Relaxed surfaces of TlZr5C4Sb (P-6m2)

Miller indices refer to the conventional cell with roughly a = 3.4 Å, c = 37.4 Å. A slab's termination, or an adsorbate's site, needn't be the most stable one. Unless it was free, the lattice is the bulk crystal's, which may come from another functional.

A (0001) slab (8 C, 2 Sb, 2 Tl and 10 Zr atoms), relaxed in r2SCAN with the first 17 atoms held:
22
Lattice="3.3641 0 0 -1.682 2.9134 0 0 0 49.3532" pbc="T T F"
Zr 0 1.942 12.534
C 0 0 13.808
Zr 1.682 0.971 15.179
C 0 1.942 16.543
Zr 0 0 17.819
C 1.682 0.971 19.316
Zr 0 1.942 20.446
Tl 0 0 22.958
Zr 0 1.942 25.47
C 1.682 0.971 26.601
Zr 0 0 28.098
C 0 1.942 29.374
Zr 1.682 0.971 30.737
C 0 0 32.109
Zr 0 1.942 33.383
C 1.682 0.971 34.863
Zr 0 0 36.029
Sb 0 1.942 7.454
Zr 0 0 9.891
C 1.682 0.971 11.05
Sb 0 1.942 38.381
Tl 0 1.942 41.561

A (0001) slab (16 C, 4 Sb, 4 Tl and 20 Zr atoms), relaxed in r2SCAN:
44
Lattice="3.3641 0 0 0 5.8268 0 0 0 52.7896" pbc="T T F"
Tl 1.717 3.2 8.326
Sb 0.033 1.933 10.95
Sb 1.715 4.908 10.965
Zr 1.715 2.912 13.318
Zr 0.033 5.823 13.318
C 1.715 0.972 14.485
C 0.033 3.885 14.479
Zr 0.033 1.938 15.96
Zr 1.715 4.855 15.962
C 1.715 2.913 17.236
C 0.033 5.825 17.236
Zr 1.715 0.971 18.608
Zr 0.033 3.884 18.608
C 0.033 1.941 19.97
C 1.715 4.855 19.969
Zr 0.033 0 21.247
Zr 1.715 2.913 21.247
C 1.715 0.97 22.742
C 0.033 3.884 22.742
Zr 0.033 1.942 23.873
Zr 1.715 4.856 23.873
Tl 1.715 2.912 26.39
Tl 0.033 5.824 26.39
Zr 0.033 1.942 28.906
Zr 1.715 4.855 28.907
C 1.715 0.97 30.038
C 0.033 3.883 30.037
Zr 1.715 2.913 31.533
Zr 0.033 5.826 31.533
C 0.033 1.941 32.81
C 1.715 4.854 32.81
Zr 1.715 0.97 34.171
Zr 0.033 3.883 34.172
C 1.715 2.912 35.543
C 0.033 5.824 35.543
Zr 0.033 1.938 36.819
Zr 1.715 4.854 36.818
C 1.716 0.971 38.295
C 0.033 3.884 38.3
Zr 1.716 2.911 39.462
Zr 0.033 5.822 39.462
Sb 0.034 1.933 41.83
Sb 1.715 4.907 41.815
Tl 1.722 3.2 44.455

A (10-11) slab (32 C, 8 Sb, 8 Tl and 40 Zr atoms), relaxed in r2SCAN with the first 32 atoms held:
88
Lattice="3.3641 0 0 1.682 37.9018 0 0 0 26.4523" pbc="T T F"
C 3.364 8.675 11.161
Zr 3.364 34.875 11.233
Zr 3.364 12.584 11.463
C 1.682 25.435 11.479
Zr 1.682 1.982 11.619
Zr 1.682 29.549 11.797
C 1.682 5.874 11.919
C 1.682 33.673 12.114
Zr 1.682 9.871 12.228
Zr 3.364 24.198 12.358
Sb 1.682 14.89 12.614
C 3.364 3.035 12.674
C 3.364 28.107 12.659
Tl 1.682 18.316 12.879
Zr 3.364 7.159 12.992
Zr 3.364 32.106 12.968
Sb 1.682 21.743 13.143
C 3.364 11.272 13.31
Tl 3.364 37.23 13.363
Zr 1.682 26.761 13.53
Zr 1.682 4.452 13.758
C 1.682 30.759 13.838
C 1.682 8.451 14.066
Zr 1.682 34.651 14.138
Zr 1.682 12.36 14.367
C 3.364 25.211 14.384
Zr 3.364 1.758 14.524
Zr 3.364 29.325 14.701
C 3.364 5.65 14.824
C 3.364 33.449 15.019
Zr 3.364 9.647 15.132
Zr 1.682 23.974 15.263
Tl 3.364 37.671 7.538
C 3.364 12.057 7.803
Zr 1.682 27.09 7.947
Zr 1.682 4.885 8.147
C 1.682 31.082 8.345
Zr 1.682 35.088 8.341
C 1.682 8.974 8.597
Zr 1.682 12.908 8.614
C 3.364 25.762 8.594
Zr 3.364 2.148 8.727
Zr 3.364 29.886 8.934
C 3.364 5.943 8.991
Zr 3.364 10.146 9.173
C 3.364 34.049 9.197
Zr 1.682 24.43 9.454
C 1.682 3.267 9.728
C 1.682 28.265 9.726
Sb 3.364 15.29 9.89
Tl 3.364 18.694 9.942
Sb 3.364 22.03 10.036
Zr 1.682 32.35 10.021
Zr 1.682 7.452 10.076
Tl 1.682 37.455 10.39
C 1.682 11.584 10.477
Zr 3.364 26.974 10.674
Zr 3.364 4.667 10.899
C 3.364 30.983 10.924
C 1.682 2.82 15.558
C 1.682 27.892 15.579
Sb 3.364 14.595 15.71
Tl 3.364 17.997 15.703
Zr 1.682 6.899 15.833
Zr 1.682 31.897 15.83
Sb 3.364 21.469 16.098
C 1.682 11.017 16.219
Tl 1.682 36.98 16.295
Zr 3.364 26.525 16.494
Zr 3.364 4.113 16.705
C 3.364 30.617 16.764
Zr 3.364 34.456 17.027
C 3.364 8.217 17.072
Zr 3.364 12.169 17.273
C 1.682 24.852 17.277
Zr 1.682 1.491 17.484
Zr 1.682 29.008 17.561
C 1.682 5.556 17.742
Zr 1.682 9.489 17.881
C 1.682 33.149 17.88
C 3.364 2.491 18.148
Zr 3.364 23.736 18.114
C 3.364 27.82 18.162
Zr 3.364 6.614 18.583
Zr 3.364 31.795 18.55
Tl 1.682 18.271 18.713
Sb 1.682 21.474 19.113
Sb 1.682 11.723 19.784

A (10-10) slab (32 C, 8 Sb, 8 Tl and 40 Zr atoms), relaxed in r2SCAN with the first 28 atoms held:
88
Lattice="3.3641 0 0 0 37.7896 0 0 0 25.6824" pbc="T T F"
C 1.682 3.643 11.385
Zr 1.682 7.779 11.385
C 1.682 11.905 11.385
C 1.682 25.885 11.385
Zr 1.682 30.011 11.385
C 1.682 34.147 11.385
Tl 0 0 12.356
Zr 0 5.139 12.356
C 0 9.15 12.356
Zr 0 13.071 12.356
Zr 0 24.719 12.356
C 0 28.639 12.356
Zr 0 32.65 12.356
Zr 1.682 2.512 13.327
C 1.682 6.415 13.327
Zr 1.682 10.425 13.327
Sb 1.682 15.458 13.327
Tl 1.682 18.895 13.327
Sb 1.682 22.331 13.327
Zr 1.682 27.365 13.327
C 1.682 31.374 13.327
Zr 1.682 35.278 13.327
C 0 3.643 14.298
Zr 0 7.779 14.298
C 0 11.905 14.298
C 0 25.885 14.298
Zr 0 30.011 14.298
C 0 34.147 14.298
Tl 1.682 18.895 7.146
Zr 1.682 2.435 7.59
Zr 1.682 35.354 7.59
Zr 1.682 10.479 7.72
Zr 1.682 27.311 7.72
C 1.682 6.508 7.822
C 1.682 31.281 7.822
Sb 1.682 15.649 7.863
Sb 1.682 22.14 7.863
C 0 3.429 8.417
C 0 34.36 8.417
Zr 0 7.657 8.503
C 0 11.773 8.496
C 0 26.017 8.496
Zr 0 30.132 8.503
Tl 1.682 0 9.236
Zr 1.682 5.114 9.393
C 1.682 9.204 9.431
Zr 1.682 13.06 9.377
Zr 1.682 24.729 9.377
C 1.682 28.586 9.431
Zr 1.682 32.676 9.393
Tl 0 18.895 10.287
Zr 0 2.484 10.44
C 0 6.406 10.394
Sb 0 15.548 10.411
Sb 0 22.241 10.411
C 0 31.384 10.394
Zr 0 35.306 10.44
Zr 0 10.429 10.461
Zr 0 27.36 10.461
Zr 1.682 5.135 15.225
Zr 1.682 32.654 15.225
Tl 1.682 0 15.302
C 1.682 9.136 15.272
Zr 1.682 13.102 15.275
Zr 1.682 24.687 15.275
C 1.682 28.653 15.272
Tl 0 18.895 16.201
Zr 0 2.52 16.268
C 0 6.357 16.252
Zr 0 10.417 16.254
Zr 0 27.373 16.254
C 0 31.433 16.252
Zr 0 35.269 16.268
Sb 0 15.354 16.776
Sb 0 22.436 16.776
C 1.682 3.784 17.184
Zr 1.682 7.891 17.175
C 1.682 11.996 17.234
C 1.682 25.794 17.234
Zr 1.682 29.898 17.175
C 1.682 34.006 17.184
C 0 9.038 17.856
C 0 28.752 17.856
Zr 0 5.064 17.956
Zr 0 32.726 17.956
Zr 0 12.91 18.17
Zr 0 24.879 18.17
Tl 0 0 18.275

A (10-12) slab (32 C, 8 Sb, 8 Tl and 40 Zr atoms), relaxed in r2SCAN with the first 35 atoms held:
88
Lattice="3.3641 0 0 0 38.2362 0 0 0 26.2043" pbc="T T F"
Zr 0 34.274 10.974
Zr 1.682 28.92 11.131
Zr 1.682 3.748 11.18
C 0 10.582 11.252
Zr 0 23.542 11.285
Tl 1.682 17.638 11.357
Zr 0 1.003 11.74
C 1.682 7.711 11.792
C 1.682 33.008 11.762
Sb 1.682 21.035 11.881
C 0 27.417 11.882
C 0 4.86 12.335
Zr 1.682 11.586 12.389
Zr 0 31.381 12.493
Zr 1.682 26.009 12.648
C 1.682 1.972 12.872
Zr 0 8.823 12.946
C 1.682 29.972 13.259
Tl 0 36.46 13.277
C 0 24.399 13.382
Zr 1.682 6.06 13.502
Sb 0 13.798 13.713
Zr 1.682 33.83 13.854
Zr 0 28.476 14.011
Zr 0 3.304 14.06
C 1.682 10.138 14.131
Tl 0 17.194 14.236
Zr 1.682 23.098 14.164
Zr 1.682 0.559 14.619
C 0 32.564 14.641
C 0 7.268 14.671
Sb 0 20.591 14.76
C 1.682 26.973 14.762
C 1.682 4.416 15.214
Zr 0 11.142 15.268
Tl 0 37.35 7.508
C 1.682 30.633 7.805
C 0 25.036 7.894
Zr 1.682 7 7.967
Zr 1.682 34.709 8.113
Tl 0 18.183 8.316
Zr 0 29.378 8.309
Zr 0 4.093 8.444
Zr 1.682 23.961 8.407
Sb 0 14.93 8.458
C 1.682 11.041 8.68
Zr 1.682 1.4 8.89
C 0 7.985 8.877
C 0 33.595 8.875
Sb 0 21.376 9.058
C 1.682 27.88 9.107
C 1.682 5.298 9.374
Zr 0 12.039 9.374
Zr 1.682 31.823 9.566
Zr 0 26.452 9.687
C 0 2.459 9.979
Zr 1.682 9.376 10.037
Tl 1.682 36.905 10.34
C 0 30.431 10.382
C 1.682 24.803 10.532
Zr 0 6.523 10.694
Sb 1.682 14.367 10.931
Zr 1.682 30.949 15.341
Zr 0 25.512 15.457
C 0 1.447 15.684
Zr 1.682 8.385 15.763
C 1.682 23.976 16.237
C 0 29.503 16.178
Tl 1.682 35.917 16.207
Zr 0 5.545 16.388
Zr 0 33.372 16.738
Zr 1.682 27.956 16.804
C 0 9.664 17.039
Sb 1.682 13.186 16.958
Zr 0 22.622 16.962
Zr 1.682 2.808 17.102
Zr 0 0.037 17.499
C 1.682 31.998 17.467
C 1.682 6.96 17.581
Tl 1.682 19.488 17.636
C 0 26.47 17.634
C 0 3.93 17.748
Zr 1.682 10.642 18.142
Zr 0 30.584 18.057
Zr 1.682 25.103 18.18
C 1.682 0.821 18.345
Zr 0 7.942 18.493
Sb 1.682 22.383 19.498
